Relaxed structures from a DFT study of a regular Al-O bond near the interface of amorphous ZrO2 on amorphous Al2O3

They can include metastable forms and reference structures, such as a clean host or a free molecule. Learned potentials proposed many of the starting structures, and made any amorphous part.

A reaction's end (Al52FHO158Zr40), relaxed in r2SCAN:
252
Lattice="11 0 0 0 11 0 0 0 23.5601" pbc="T T T"
O 0.692 4.503 0.13
Al 3.271 7.127 0.077
Zr 0.009 6.552 0.158
Zr 4.617 2.246 0.418
Zr 1.1 9.457 0.373
O 9.596 3.092 0.502
O 3.714 5.401 0.545
O 7.063 7.241 0.513
O 2.298 0.143 0.563
Zr 8.119 1.78 0.805
O 10.079 8.278 1.048
Zr 4.468 9.975 1.032
Zr 8.022 8.905 1.072
O 1.65 7.543 1.269
O 4.364 7.761 1.412
O 8.583 10.923 1.402
O 7.423 4.974 1.597
O 0.833 1.933 1.652
O 6.294 9.809 1.766
Zr 5.342 5.782 1.868
O 4.336 1.058 1.983
O 4.985 3.659 1.999
Zr 10.984 3.799 2.146
O 10.212 5.861 2.114
O 0.747 9.799 2.386
O 6.954 1.619 2.554
O 3.316 9.857 2.694
Zr 2.065 0.583 2.752
O 1.603 4.308 3.058
Zr 10.633 8.036 3.051
O 8.486 8.938 3.125
Zr 2.969 7.919 3.249
Zr 8.263 5.329 3.413
O 3.935 6.126 3.373
O 6.637 6.705 3.366
Zr 7.392 10.791 3.445
O 9.465 3.58 3.548
Zr 5.177 2.369 3.582
O 1.248 7.043 3.913
O 3.289 1.563 4.102
O 9.08 0.702 4.174
O 6.908 3.904 4.217
O 9.382 6.954 4.397
O 0.969 0.74 4.458
O 6.044 9.553 4.462
Zr 2.643 4.987 4.596
O 4.36 3.859 4.719
Zr 7.444 7.951 4.869
Zr 8.339 2.468 4.986
O 10.908 8.948 4.963
O 6.512 1.374 5.062
O 3.418 8.422 5.149
Zr 10.407 10.82 5.515
O 1.789 3.396 5.639
O 7.522 5.947 5.664
O 8.474 9.657 5.669
Zr 2.34 1.418 5.956
Zr 5.763 4.754 5.991
Zr 10.9 7.138 6.054
O 10.185 5.137 6.228
O 1.584 5.915 6.162
Zr 4.765 9.475 6.154
O 4.164 0.458 6.305
O 10.028 1.942 6.269
O 4.136 5.946 6.384
O 7.733 3.405 6.695
O 6.499 8.314 6.668
O 1.318 10.857 6.761
Zr 0.722 4.121 7.216
O 4.875 3.296 7.268
Zr 8.481 5.196 7.433
Zr 5.718 1.456 7.55
O 1.077 8.101 7.451
Zr 7.799 9.724 7.585
O 9.939 10.471 7.585
O 7.767 0.826 7.696
Zr 2.857 6.914 7.66
O 9.409 7.258 7.684
O 1.554 2.32 7.914
O 6.438 5.272 7.896
O 5.813 10.363 7.934
O 3.737 8.762 7.967
Zr 9.565 1.61 8.242
O 9.984 3.775 8.445
Zr 0.794 9.9 8.444
O 1.456 5.484 8.539
O 4.022 1.033 8.896
Zr 5.138 4.286 9.173
O 6.194 2.488 9.338
O 3.955 6.071 9.347
O 0.023 0.747 9.529
O 8.419 9.309 9.495
O 8.518 5.573 9.552
Zr 4.329 10.057 9.565
Zr 2.251 1.805 9.799
O 3.21 3.66 9.758
O 2.218 10.45 9.832
H 7.589 5.756 9.875
Zr 9.539 7.523 9.881
O 8.947 2.155 10.126
O 5.803 8.525 10.143
O 0.064 8.769 10.063
F 6.245 5.841 10.263
O 2.244 7.444 10.304
Zr 2.089 5.37 10.47
O 0.829 3.698 10.641
Zr 9.6 3.996 10.661
O 5.863 10.956 10.684
Zr 4.541 7.241 11.048
O 10.635 6.067 11.057
Zr 5.609 1.886 11.217
Zr 7.297 9.616 11.199
O 5.334 3.926 11.332
O 3.678 1.516 11.447
Zr 10.2 0.83 11.473
O 8.396 7.77 11.533
O 3.721 9.102 11.463
Zr 1.608 8.957 11.598
O 1.275 1.441 11.789
O 8.242 0.337 11.948
O 8.14 4.484 12.056
O 3.247 5.945 12.179
O 10.168 2.749 12.27
Al 6.41 4.913 12.278
O 10.956 10.097 12.313
Al 0.894 3.178 12.374
O 6.047 6.668 12.46
Al 10.778 6.28 12.848
Al 2.739 1.216 12.936
O 6.5 2.05 13.01
O 1.129 7.46 13.018
O 0.69 4.79 13.193
Al 7.564 7.363 13.152
O 7.085 9.131 13.197
O 2.127 10.463 13.407
O 2.235 2.907 13.547
Al 8.124 1.316 13.551
O 9.107 6.292 13.656
O 4.259 0.645 13.846
Al 2.764 6.588 13.8
O 9.841 0.753 13.863
O 6.608 4.624 14.044
Al 8.377 4.557 14.13
Al 0.334 10.673 14.07
O 3.543 8.186 14.164
O 8.664 2.834 14.448
Al 3.593 10.005 14.44
Al 5.643 1.496 14.477
O 4.376 5.857 14.686
O 7.067 0.444 14.787
Al 1.543 4.079 14.845
Al 6.886 9.668 14.879
O 6.798 7.355 14.954
O 0.873 1.195 15.08
Al 10.237 2.128 15.096
O 1.948 5.824 15.243
Al 4.918 7.529 15.183
Al 5.401 4.609 15.314
O 5.195 9.492 15.432
O 10.824 9.639 15.402
O 10.849 3.827 15.488
O 5.226 2.819 15.583
O 8.251 9.171 15.883
O 8.427 5.208 15.963
O 3.056 10.771 15.96
Al 8.211 7.312 16.124
Al 2.198 1.321 16.234
O 2.4 3.179 16.174
O 9.988 7.072 16.382
O 9.645 1.227 16.507
Al 10.243 5.178 16.601
Al 9.335 10.425 16.561
Al 0.062 8.45 16.685
O 4.325 7.368 16.856
Al 2.26 6.24 16.986
O 5.85 4.886 17.07
Al 4.35 10.291 17.175
Al 5.499 2.413 17.347
O 1.629 7.909 17.336
O 5.281 0.74 17.407
O 7.245 2.846 17.548
Al 7.641 4.657 17.507
O 0.715 5.49 17.536
O 7.358 7.143 17.697
Al 8.515 1.661 17.758
O 10.361 9.69 17.822
O 8.036 10.98 17.83
O 2.467 1.532 17.943
Al 2.519 3.376 17.967
Al 5.614 7.622 18.006
O 9.567 4.364 18.101
O 3.185 5.167 18.073
O 5.559 9.35 18.195
O 2.983 10.059 18.397
O 4.39 3.154 18.599
Al 4.893 4.976 18.64
Al 2.135 8.645 18.873
Al 6.914 10.216 18.909
O 1.141 3.533 19.135
Al 0.131 5.044 19.214
O 9.13 2.054 19.334
O 7.599 5.103 19.255
O 5.301 6.582 19.368
Al 10.683 10.362 19.431
Al 2.667 0.492 19.451
Al 8.002 6.935 19.468
O 0.84 0.619 19.746
O 9.735 6.833 19.653
O 7.665 8.822 19.713
Al 8.795 3.83 19.777
O 0.682 8.973 19.843
O 1.12 6.228 20.16
O 3.046 7.906 20.16
O 6.68 0.413 20.269
Al 0.968 2.294 20.387
O 2.721 1.988 20.478
O 5.322 4.428 20.454
Al 3.951 3.202 20.578
Al 0.003 7.538 20.598
O 9.43 10.77 20.573
Al 8.242 1.269 20.714
O 10.232 4.244 20.737
O 3.728 10.623 20.761
Al 2.682 6.3 21.002
O 7.811 3.033 21.054
Al 5.694 6.073 21.185
O 7.253 6.933 21.189
O 2.96 4.517 21.342
Al 5.255 0.277 21.441
Al 7.228 8.671 21.418
Al 3.945 8.868 21.384
O 5.043 2.212 21.589
O 5.644 9.351 21.7
Al 6.351 3.456 21.842
O 4.302 6.945 21.944
O 0.408 2.401 22.089
O 0.038 8.062 22.3
Al 9.492 10.61 22.326
O 8.427 0.994 22.482
Al 10.311 3.849 22.541
O 6.34 5.06 22.608
O 8.376 9.273 22.605
O 1.926 6.346 22.652
O 9.378 5.498 22.943
O 3.086 8.917 23.037
Al 2.459 4.538 23.11
O 0.03 10.949 23.072
O 5.086 0.345 23.221
O 2.73 2.767 23.431
Al 1.239 1.524 23.48
O 6.56 2.697 23.498
Al 7.713 5.699 23.522

A reaction's end (Al52FHO158Zr40), relaxed in r2SCAN:
252
Lattice="11 0 0 0 11 0 0 0 23.5601" pbc="T T T"
O 0.695 4.508 0.133
Al 3.283 7.128 0.064
Zr 0.014 6.556 0.154
Zr 4.611 2.26 0.418
Zr 1.099 9.46 0.365
O 9.597 3.095 0.514
O 3.724 5.401 0.535
O 7.055 7.236 0.534
O 2.301 0.145 0.558
Zr 8.112 1.79 0.815
O 10.075 8.28 1.037
Zr 4.474 9.979 1.028
Zr 8.018 8.909 1.054
O 1.645 7.544 1.275
O 4.366 7.765 1.402
O 8.584 10.928 1.397
O 7.433 4.967 1.584
O 0.842 1.934 1.658
O 6.298 9.812 1.761
Zr 5.352 5.79 1.861
O 4.326 1.069 1.982
O 4.995 3.665 2
Zr 0.001 3.798 2.149
O 10.217 5.859 2.108
O 0.757 9.796 2.382
O 6.951 1.603 2.58
Zr 2.089 0.589 2.749
O 3.329 9.86 2.697
Zr 10.636 8.034 3.037
O 1.622 4.311 3.056
O 8.494 8.927 3.106
Zr 2.96 7.921 3.236
Zr 8.285 5.326 3.388
O 3.935 6.138 3.357
O 6.641 6.687 3.371
Zr 7.419 10.771 3.455
Zr 5.188 2.373 3.581
O 9.495 3.59 3.564
O 1.241 7.042 3.92
O 3.309 1.577 4.111
O 9.088 0.724 4.164
O 6.945 3.908 4.209
O 9.386 6.942 4.382
O 6.047 9.547 4.448
O 0.993 0.731 4.454
Zr 2.673 4.986 4.586
O 4.412 3.902 4.693
Zr 7.458 7.936 4.858
O 10.901 8.947 4.947
Zr 8.36 2.486 5.011
O 6.506 1.412 5.131
O 3.428 8.389 5.14
Zr 10.416 10.818 5.491
O 1.835 3.381 5.625
O 8.458 9.681 5.621
O 7.524 5.969 5.694
Zr 2.356 1.387 5.965
Zr 5.826 4.745 5.982
Zr 10.921 7.136 6.037
Zr 4.777 9.441 6.138
O 10.048 1.938 6.249
O 1.619 5.901 6.154
O 4.175 0.414 6.289
O 10.207 5.17 6.286
O 4.177 5.913 6.441
O 7.729 3.461 6.699
O 6.509 8.298 6.652
O 1.323 10.828 6.756
O 4.891 3.251 7.192
Zr 0.771 4.117 7.181
O 1.106 8.059 7.439
Zr 5.782 1.415 7.458
Zr 8.491 5.266 7.506
O 9.357 7.348 7.628
Zr 7.832 9.67 7.566
O 9.952 10.429 7.557
O 7.811 0.792 7.652
Zr 2.891 6.893 7.68
O 1.559 2.291 7.885
O 5.843 10.349 7.92
O 6.442 5.303 7.977
O 3.76 8.744 7.959
Zr 9.615 1.545 8.223
O 10.041 3.706 8.394
Zr 0.789 9.846 8.439
O 1.555 5.431 8.538
O 4.029 1.025 8.874
Zr 5.106 4.223 9.038
O 6.214 2.455 9.258
O 4.105 6.065 9.405
O 0.055 0.682 9.514
O 8.663 5.589 9.545
O 8.413 9.286 9.498
Zr 4.331 10.063 9.528
O 3.222 3.629 9.702
Zr 2.242 1.764 9.765
O 2.228 10.425 9.796
Zr 9.472 7.465 9.917
O 0.079 8.689 10.04
O 9.039 2.108 10.084
O 5.8 8.517 10.141
O 2.312 7.406 10.271
Zr 9.74 4.04 10.446
Zr 2.142 5.317 10.491
O 0.905 3.598 10.581
O 5.846 10.985 10.671
O 10.787 5.975 10.984
Zr 5.591 1.922 11.124
O 5.394 4.07 11.145
Zr 4.476 7.292 11.06
Zr 7.271 9.627 11.181
O 3.675 1.566 11.443
Zr 10.194 0.847 11.459
O 3.677 9.128 11.459
O 8.444 7.827 11.616
Zr 1.557 8.924 11.584
O 7.955 4.09 11.663
O 1.273 1.377 11.769
O 8.22 0.334 11.939
O 10.194 2.807 12.235
O 3.318 5.938 12.17
O 6.2 6.569 12.214
Al 0.949 3.11 12.347
H 8.284 3.422 12.281
Al 6.435 4.836 12.291
O 10.932 10.075 12.287
Al 10.886 6.093 12.782
Al 2.736 1.141 12.915
O 6.45 2.067 12.956
O 1.132 7.397 12.975
O 1.019 4.758 13.089
O 6.808 9.171 13.146
Al 7.476 7.477 13.161
O 9.358 5.553 13.389
O 2.079 10.419 13.424
Al 8.075 1.22 13.552
O 2.23 2.766 13.59
O 4.24 0.577 13.814
O 9.826 0.741 13.822
Al 2.721 6.534 13.769
O 6.717 4.615 14.032
Al 0.285 10.634 14.07
F 8.867 7.752 14.225
O 3.498 8.144 14.156
Al 5.589 1.491 14.417
O 8.609 2.738 14.433
Al 8.479 4.473 14.401
Al 3.541 9.976 14.459
O 4.391 5.804 14.635
O 6.98 0.42 14.751
Al 1.566 4.051 14.828
Al 6.756 9.646 14.886
O 6.632 7.399 14.958
O 0.814 1.157 15.115
Al 10.228 2.095 15.075
Al 4.823 7.491 15.204
Al 5.447 4.601 15.294
O 1.959 5.807 15.255
O 10.811 3.846 15.421
O 10.737 9.642 15.423
O 5.082 9.489 15.487
O 5.245 2.81 15.562
O 8.439 5.229 16.008
Al 8.219 7.436 16.011
O 8.074 9.277 16.007
O 3.022 10.8 15.962
Al 2.151 1.324 16.243
O 2.37 3.172 16.181
O 9.597 1.252 16.498
O 9.964 7.096 16.471
Al 10.265 5.23 16.626
Al 9.265 10.456 16.61
Al 0.031 8.476 16.718
O 4.236 7.3 16.871
Al 2.3 6.267 16.992
O 5.835 4.904 17.056
Al 4.325 10.31 17.168
Al 5.518 2.412 17.345
O 1.609 7.929 17.341
O 5.3 0.732 17.457
O 0.747 5.492 17.536
O 7.25 2.912 17.564
Al 7.617 4.77 17.553
O 7.351 7.101 17.64
Al 8.523 1.729 17.781
O 10.327 9.722 17.843
O 8.027 0.062 17.897
O 2.457 1.538 17.949
Al 2.511 3.379 17.972
Al 5.6 7.599 17.966
O 9.581 4.419 18.129
O 3.172 5.156 18.1
O 5.525 9.326 18.163
O 2.971 10.073 18.398
O 4.398 3.148 18.589
Al 4.878 4.97 18.64
Al 2.125 8.659 18.875
Al 6.845 10.261 18.875
O 1.133 3.532 19.14
Al 0.146 5.045 19.213
O 7.6 5.143 19.3
O 5.301 6.582 19.348
O 9.153 2.095 19.354
Al 10.669 10.379 19.447
Al 2.657 0.501 19.456
Al 7.991 6.99 19.451
O 9.713 6.9 19.674
O 7.619 8.858 19.672
O 0.832 0.63 19.757
Al 8.798 3.867 19.799
O 0.68 8.996 19.85
O 1.109 6.245 20.161
O 3.041 7.914 20.155
O 6.659 0.429 20.28
Al 0.96 2.301 20.395
O 5.311 4.436 20.45
O 2.716 1.997 20.481
Al 3.944 3.211 20.58
Al 0 7.562 20.604
O 9.419 10.79 20.588
Al 8.234 1.283 20.71
O 10.24 4.269 20.754
O 3.718 10.633 20.765
Al 2.678 6.307 20.995
O 7.802 3.047 21.053
Al 5.702 6.089 21.165
O 7.241 6.98 21.181
O 2.948 4.523 21.337
Al 5.243 0.291 21.449
Al 7.217 8.716 21.387
Al 3.939 8.876 21.379
O 5.031 2.23 21.603
O 5.631 9.37 21.711
Al 6.346 3.468 21.845
O 4.302 6.95 21.932
O 0.403 2.406 22.097
O 0.058 8.079 22.308
Al 9.483 10.635 22.34
O 8.416 1.017 22.488
Al 10.312 3.855 22.55
O 6.351 5.079 22.59
O 8.367 9.289 22.593
O 1.929 6.351 22.652
O 9.381 5.508 22.947
O 3.083 8.919 23.035
Al 2.459 4.544 23.106
O 0.025 10.961 23.082
O 5.088 0.361 23.228
O 2.725 2.773 23.431
Al 1.237 1.526 23.483
O 6.557 2.715 23.506
Al 7.715 5.708 23.515

A reaction's end (Al52FHO158Zr40), relaxed in r2SCAN:
252
Lattice="11 0 0 0 11 0 0 0 23.5601" pbc="T T T"
O 0.697 4.502 0.134
Al 3.267 7.125 0.095
Zr 0.007 6.552 0.151
Zr 4.628 2.24 0.417
Zr 1.103 9.458 0.375
O 9.602 3.086 0.511
O 7.064 7.262 0.47
O 2.299 0.14 0.562
O 3.714 5.399 0.556
Zr 8.125 1.764 0.803
O 10.08 8.274 1.04
Zr 4.478 9.972 1.049
Zr 8.022 8.915 1.084
O 1.648 7.542 1.275
O 4.368 7.753 1.429
O 8.605 10.912 1.382
O 7.415 4.995 1.579
O 0.845 1.94 1.654
O 6.299 9.81 1.791
Zr 5.341 5.778 1.875
O 4.319 1.048 1.977
O 4.984 3.647 2.009
O 10.207 5.854 2.107
Zr 10.989 3.801 2.156
O 0.734 9.813 2.379
O 6.926 1.582 2.512
O 3.305 9.845 2.697
Zr 2.066 0.582 2.754
Zr 10.626 8.053 3.045
O 1.603 4.317 3.079
O 8.501 8.937 3.129
Zr 2.979 7.912 3.277
Zr 8.272 5.341 3.392
O 3.944 6.11 3.391
O 6.651 6.72 3.357
Zr 7.413 10.79 3.494
Zr 5.189 2.333 3.57
O 9.471 3.596 3.566
O 1.236 7.076 3.935
O 9.108 0.763 4.12
O 3.304 1.538 4.11
O 6.915 3.902 4.203
O 9.384 6.945 4.387
O 0.973 0.747 4.459
O 6.034 9.527 4.477
Zr 2.675 4.957 4.615
O 4.39 3.817 4.753
Zr 7.456 7.94 4.882
O 6.564 1.357 5.01
Zr 8.342 2.486 5.006
O 10.87 8.969 4.959
O 3.424 8.426 5.166
Zr 10.393 10.851 5.501
O 1.817 3.366 5.65
O 8.411 9.763 5.617
O 7.506 5.958 5.67
Zr 2.353 1.384 5.974
Zr 5.798 4.693 5.981
Zr 10.945 7.16 6.031
O 10.245 5.155 6.245
O 1.633 5.901 6.156
Zr 4.779 9.484 6.171
O 4.191 0.469 6.323
O 9.974 1.929 6.268
O 4.19 5.938 6.386
O 7.659 3.518 6.721
O 6.521 8.296 6.703
O 1.29 10.855 6.767
Zr 0.78 4.105 7.24
O 4.964 3.345 7.377
Zr 8.601 5.237 7.44
O 1.112 8.093 7.435
O 9.378 7.347 7.558
Zr 7.813 9.74 7.582
O 9.917 10.47 7.573
Zr 5.704 1.448 7.703
Zr 2.889 6.895 7.66
O 7.751 0.856 7.751
O 1.594 2.304 7.93
O 6.392 5.487 7.946
H 6.202 6.436 8.034
O 3.771 8.736 7.972
O 5.821 10.35 7.957
Zr 9.583 1.599 8.274
O 10.034 3.701 8.377
O 1.51 5.468 8.543
Zr 0.747 9.872 8.46
O 3.987 1.002 8.903
Zr 5.108 4.233 9.336
O 8.704 5.585 9.448
O 3.991 6.073 9.372
O 6.163 2.442 9.476
O 8.392 9.302 9.493
O 0.011 0.733 9.551
Zr 4.308 10.033 9.592
Zr 2.237 1.775 9.838
O 3.215 3.657 9.835
O 2.189 10.427 9.832
Zr 9.458 7.46 9.892
O 0.034 8.727 10.032
O 8.966 2.19 10.13
O 5.8 8.502 10.139
O 2.229 7.445 10.301
F 6.285 5.696 10.373
Zr 2.06 5.407 10.512
O 0.812 3.717 10.623
Zr 9.597 4.076 10.609
O 5.821 10.933 10.706
O 10.659 6.085 11.089
Zr 4.54 7.252 11.082
Zr 7.293 9.63 11.205
Zr 5.624 1.83 11.424
Zr 10.14 0.902 11.508
O 3.671 1.46 11.474
O 5.311 3.853 11.458
O 3.697 9.096 11.469
O 8.39 7.782 11.555
Zr 1.554 8.968 11.581
O 1.256 1.462 11.791
O 8.15 0.418 11.952
O 8.174 4.495 12.052
Al 6.447 4.981 12.181
O 3.243 5.948 12.194
O 10.167 2.801 12.295
O 10.9 10.116 12.281
Al 0.885 3.208 12.365
O 6.034 6.732 12.465
Al 10.782 6.301 12.87
Al 2.712 1.228 12.964
O 1.123 7.486 13.033
O 6.403 1.98 13.229
O 0.721 4.824 13.189
Al 7.565 7.38 13.17
O 7.114 9.153 13.204
O 2.082 10.452 13.361
O 2.225 2.925 13.537
Al 8.051 1.304 13.631
O 9.114 6.313 13.667
O 9.807 0.763 13.847
Al 2.753 6.594 13.813
O 4.183 0.65 13.939
O 6.638 4.731 13.98
Al 0.3 10.672 14.039
Al 8.383 4.558 14.072
O 3.511 8.193 14.171
Al 3.515 9.99 14.418
O 8.641 2.844 14.468
O 4.371 5.916 14.707
Al 5.569 1.359 14.798
Al 1.548 4.071 14.841
O 7.119 0.374 14.883
Al 6.904 9.608 14.907
O 0.865 1.194 15.039
O 6.793 7.41 14.971
Al 10.229 2.141 15.07
Al 4.897 7.572 15.202
Al 5.449 4.686 15.257
O 1.946 5.814 15.256
O 5.174 9.498 15.408
O 10.807 9.648 15.386
O 5.215 2.963 15.532
O 10.843 3.838 15.466
O 8.274 9.143 15.92
O 8.42 5.235 15.966
O 2.922 10.648 15.962
Al 8.227 7.295 16.137
Al 2.179 1.272 16.221
O 2.368 3.142 16.174
O 10.01 7.068 16.385
O 9.659 1.238 16.498
Al 9.334 10.437 16.542
Al 10.237 5.175 16.591
Al 0.065 8.463 16.672
O 5.191 0.847 16.785
O 4.362 7.456 16.894
Al 2.223 6.222 16.995
O 5.871 4.918 17.064
Al 4.354 10.281 17.065
Al 5.472 2.502 17.25
O 1.633 7.907 17.333
O 7.226 2.833 17.537
Al 7.645 4.645 17.498
O 0.699 5.476 17.546
Al 8.528 1.679 17.744
O 7.377 7.181 17.72
O 8.037 0.002 17.833
O 10.368 9.71 17.81
O 2.498 1.495 17.932
Al 2.528 3.348 17.953
Al 5.653 7.709 18.032
O 9.557 4.334 18.083
O 3.193 5.162 18.055
O 5.625 9.478 18.155
O 3.065 10.058 18.403
O 4.404 3.134 18.567
Al 4.905 5.013 18.616
Al 2.175 8.652 18.852
Al 7.014 10.19 18.959
O 1.153 3.52 19.126
Al 0.14 5.033 19.221
O 7.608 5.098 19.247
O 9.133 2.055 19.329
O 5.322 6.623 19.367
Al 10.698 10.361 19.422
Al 2.677 0.478 19.458
Al 8.018 6.912 19.475
O 9.754 6.813 19.653
O 0.855 0.614 19.75
Al 8.803 3.828 19.77
O 7.688 8.789 19.755
O 0.705 8.971 19.817
O 1.137 6.217 20.159
O 3.052 7.908 20.165
O 6.685 0.422 20.256
Al 0.982 2.292 20.388
O 5.316 4.44 20.419
O 2.737 1.99 20.463
Al 3.96 3.21 20.57
Al 0.026 7.538 20.582
O 9.433 10.764 20.559
Al 8.252 1.278 20.709
O 10.243 4.232 20.732
O 3.729 10.623 20.783
O 7.817 3.039 21.049
Al 2.691 6.301 21.011
Al 5.69 6.07 21.176
O 7.271 6.897 21.204
O 2.969 4.515 21.349
Al 5.266 0.269 21.445
Al 3.949 8.863 21.396
Al 7.235 8.63 21.461
O 5.051 2.215 21.58
O 5.656 9.343 21.688
Al 6.359 3.45 21.843
O 4.306 6.943 21.948
O 0.421 2.401 22.09
O 0.046 8.058 22.286
Al 9.499 10.607 22.319
O 8.436 0.994 22.47
Al 10.315 3.844 22.547
O 6.32 5.051 22.601
O 8.387 9.273 22.611
O 1.931 6.345 22.658
O 9.378 5.49 22.937
Al 2.464 4.535 23.116
O 3.098 8.913 23.05
O 0.039 10.946 23.059
O 5.102 0.338 23.224
O 2.743 2.763 23.431
Al 1.247 1.524 23.482
O 6.569 2.693 23.493
Al 7.702 5.712 23.494
